Relaxed point defects in Cu2In2SeS3 (C2)

Each is one defect in a periodic cell, named by the atoms that it adds and removes. Nearby atoms may have rearranged, and its site needn't be the most stable one. Unless it was free, the lattice is the bulk crystal's, which may come from another functional.

Si in place of one Se atom (Cu12In12S18Se5Si, charge -2), loosely relaxed in r2SCAN:
48
Lattice="-3.8115 8.3863 -5.008 3.8115 8.3863 5.008 4.9406 0 -10.0207" pbc="T T T"
Cu 1.761 8.424 -13.044
S 2.433 6.951 -11.426
S 2.457 12.52 -11.42
In 3.253 2.843 -9.437
In 3.055 8.231 -9.38
In 3.044 13.828 -9.371
S 1.15 9.699 -8.666
Cu 5.609 5.567 -8.095
Cu -0.631 8.343 -8.028
Cu 5.671 11.141 -8.02
S 3.634 1.148 -7.528
S 3.718 6.774 -7.471
S 3.775 12.336 -7.507
Cu 1.845 11.177 -7.059
Cu 1.815 5.568 -7.019
S 0.013 6.889 -6.383
S 6.3 9.687 -6.368
S 0.043 12.469 -6.436
In 4.368 2.65 -5.705
In 4.39 8.313 -5.63
In 4.413 13.828 -5.598
Se 2.47 4.293 -5.011
Se 2.47 9.944 -5.022
Se 2.472 15.459 -5.013
In 0.553 8.314 -4.398
In 0.533 13.825 -4.43
In 0.573 2.647 -4.322
S -1.356 9.69 -3.662
S -1.321 4.14 -3.611
S 4.928 6.889 -3.643
S 4.907 12.471 -3.595
Cu 3.124 5.57 -3.003
Cu 3.107 11.173 -2.988
S 1.222 6.775 -2.556
S 1.305 1.144 -2.5
S 1.177 12.332 -2.523
Cu 5.573 8.343 -1.997
Cu -0.721 11.141 -2.009
Cu -0.677 5.57 -1.917
S 3.792 9.702 -1.367
In 1.897 13.827 -0.655
In 1.694 2.843 -0.596
In 1.889 8.232 -0.649
Si 0.003 4.573 0
Se 0.002 9.892 -0.003
Se 0.001 15.48 -0.003
S 2.51 6.947 1.393
Cu 3.178 8.412 3.013

Si in place of one Se atom (Cu12In12S18Se5Si), loosely relaxed in r2SCAN:
48
Lattice="-3.8115 8.3863 -5.008 3.8115 8.3863 5.008 4.9406 0 -10.0207" pbc="T T T"
Cu 1.625 8.941 -13.589
S 2.473 12.557 -11.395
S 3.052 6.16 -10.902
Si 4.59 4.771 -9.819
In 3.068 2.77 -9.381
In 3.063 13.868 -9.352
In 3.119 8.193 -9.272
S 1.148 9.642 -8.694
Cu 5.581 11.083 -8.055
Cu 5.595 5.653 -8.015
Cu -0.682 8.397 -8.006
S 3.627 1.157 -7.49
S 3.724 12.311 -7.509
S 3.705 6.806 -7.309
Cu 1.781 11.14 -7.079
Cu 1.799 5.562 -6.967
S 0.048 12.559 -6.46
S 0.016 6.931 -6.383
S 6.277 9.697 -6.373
In 4.404 2.685 -5.679
In 4.365 8.37 -5.526
In 4.423 13.669 -5.534
Se 2.47 4.263 -5.002
Se 2.413 9.975 -5.012
Se 2.599 15.45 -4.995
In 0.594 2.555 -4.463
In 0.411 8.442 -4.436
In 0.607 13.855 -4.406
S -1.445 10.044 -3.898
S 4.963 6.896 -3.624
S 4.835 12.41 -3.461
Cu 3.142 5.61 -3.067
Cu 3.036 11.107 -2.945
S 1.267 6.86 -2.634
S 1.262 1.197 -2.505
S 1.192 12.362 -2.488
Cu -0.171 5.165 -2.171
Cu -0.735 11.204 -2.069
Cu 5.603 8.271 -1.939
S 3.791 9.59 -1.419
In 1.559 3.215 -0.965
In 1.948 13.854 -0.656
In 1.868 8.211 -0.623
Se -0.049 9.875 -0.089
Se 0.041 15.48 0.007
S 2.479 12.366 1.283
S 2.535 6.937 1.408
Cu 3.171 8.421 3.038

Si in place of one Se atom (Cu12In12S18Se5Si, charge +2), loosely relaxed in r2SCAN:
48
Lattice="-3.8115 8.3863 -5.008 3.8115 8.3863 5.008 4.9406 0 -10.0207" pbc="T T T"
Cu 1.644 8.883 -13.561
S 2.969 6.229 -10.92
Se 4.883 9.891 -10.082
Si 4.563 4.778 -9.935
In 3.023 2.796 -9.382
In 3.077 13.859 -9.371
In 3.081 8.24 -9.297
S 1.134 9.681 -8.673
Cu 5.574 5.694 -8.073
Cu -0.679 8.386 -8.004
Cu 5.568 11.066 -8.036
S 3.638 1.178 -7.529
S 3.722 12.311 -7.52
S 3.658 6.713 -7.405
Cu 1.743 5.537 -6.967
Cu 1.797 11.151 -7.038
S 6.255 4.181 -6.436
S 0.007 6.924 -6.393
S 6.301 9.687 -6.379
S 0.07 12.545 -6.415
In 4.377 2.691 -5.685
In 4.403 8.288 -5.585
In 4.366 13.692 -5.543
Se 2.476 4.293 -4.981
Se 2.46 9.906 -5.041
Se 2.568 15.504 -5.016
In 0.623 2.578 -4.432
In 0.486 8.381 -4.421
In 0.633 13.872 -4.377
S -1.39 9.945 -3.808
S 4.992 6.897 -3.629
S 4.795 12.408 -3.481
Cu 3.224 5.587 -3.031
Cu 3.02 11.074 -2.981
S 1.336 6.831 -2.594
S 1.281 1.225 -2.455
S 1.186 12.324 -2.491
Cu -0.344 5.411 -2.318
Cu 5.599 8.331 -1.98
Cu -0.751 11.211 -2.03
S 3.79 9.618 -1.391
In 1.688 3.105 -0.788
In 1.958 13.814 -0.655
In 1.868 8.248 -0.605
Se 0.064 15.465 -0.001
S 2.47 12.35 1.317
S 2.519 6.944 1.43
Cu 3.215 8.423 3.057

Si in place of one Se atom (Cu12In12S18Se5Si, charge -1, atomic moments summing to 0.6 μB), loosely relaxed in r2SCAN:
48
Lattice="-3.8115 8.3863 -5.008 3.8115 8.3863 5.008 4.9406 0 -10.0207" pbc="T T T"
Cu 1.766 8.411 -13.044
S 2.412 6.947 -11.404
In 3.21 2.819 -9.455
In 3.045 8.251 -9.376
In 3.034 13.843 -9.392
S 1.135 9.703 -8.665
Cu 5.628 5.638 -8.081
Cu -0.649 8.356 -8.016
Cu 5.658 11.144 -8.018
S 3.655 1.158 -7.548
S 3.694 6.764 -7.484
S 3.75 12.337 -7.538
Cu 1.794 5.538 -7.038
Cu 1.842 11.167 -7.047
S 6.26 4.127 -6.439
S 0.014 6.881 -6.392
S 6.294 9.681 -6.381
S 0.053 12.456 -6.399
In 4.353 2.649 -5.703
In 4.391 8.295 -5.628
In 4.368 13.825 -5.618
Se 2.471 4.302 -5.011
Se 2.471 9.917 -5.019
Se 2.471 15.485 -5.012
In 0.553 8.295 -4.402
In 0.573 13.824 -4.409
In 0.588 2.647 -4.327
S -1.314 4.131 -3.588
S 4.928 6.883 -3.635
S -1.348 9.683 -3.649
S 4.896 12.457 -3.631
Cu 3.149 5.541 -2.986
Cu 3.108 11.164 -2.994
S 1.286 1.157 -2.479
S 1.247 6.764 -2.544
S 1.2 12.335 -2.494
Cu 5.591 8.356 -2.009
Cu -0.707 11.143 -2.01
Cu -0.69 5.64 -1.941
S 3.805 9.703 -1.367
In 1.896 8.251 -0.653
In 1.736 2.821 -0.574
In 1.906 13.842 -0.636
Si 0.001 4.57 -0.003
Se 0.001 9.897 -0.002
Se 0.001 15.483 -0.001
S 2.527 6.945 1.375
Cu 3.179 8.402 3.018

Si in place of one Se atom (Cu12In12S18Se5Si, charge +1, atomic moments summing to 0.8 μB), loosely relaxed in r2SCAN:
48
Lattice="-3.8115 8.3863 -5.008 3.8115 8.3863 5.008 4.9406 0 -10.0207" pbc="T T T"
Cu 1.633 8.92 -13.6
S 2.472 12.559 -11.394
S 3.048 6.177 -10.891
Si 4.55 4.772 -9.831
In 3.028 2.757 -9.302
In 3.12 8.231 -9.282
In 3.068 13.872 -9.335
S 1.146 9.647 -8.679
Cu 5.575 5.674 -7.995
Cu -0.692 8.404 -8.008
Cu 5.617 11.083 -8.033
S 3.658 1.149 -7.471
S 3.742 12.309 -7.512
S 3.693 6.798 -7.332
Cu 1.8 11.148 -7.082
Cu 1.802 5.556 -6.964
S 0.049 12.546 -6.47
S 0.012 6.931 -6.391
S 6.309 9.715 -6.343
In 4.406 2.688 -5.655
In 4.382 8.363 -5.518
In 4.41 13.677 -5.535
Se 2.47 4.265 -4.996
Se 2.424 9.965 -5.025
Se 2.589 15.461 -4.996
In 0.589 2.559 -4.477
In 0.406 8.448 -4.456
In 0.619 13.841 -4.42
S -1.451 10.046 -3.895
S 4.962 6.895 -3.614
S 4.816 12.416 -3.456
Cu 3.137 5.614 -3.06
Cu 3.018 11.092 -2.951
S 1.261 6.866 -2.654
S 1.233 1.179 -2.516
S 1.195 12.361 -2.492
Cu -0.14 5.152 -2.133
Cu -0.73 11.214 -2.071
Cu 5.634 8.278 -1.951
S 3.806 9.587 -1.432
In 1.582 3.184 -0.961
In 1.859 8.238 -0.667
In 1.952 13.856 -0.653
Se -0.04 9.905 -0.077
Se 0.035 15.476 -0.005
S 2.496 12.382 1.299
S 2.496 6.909 1.355
Cu 3.141 8.371 3.007
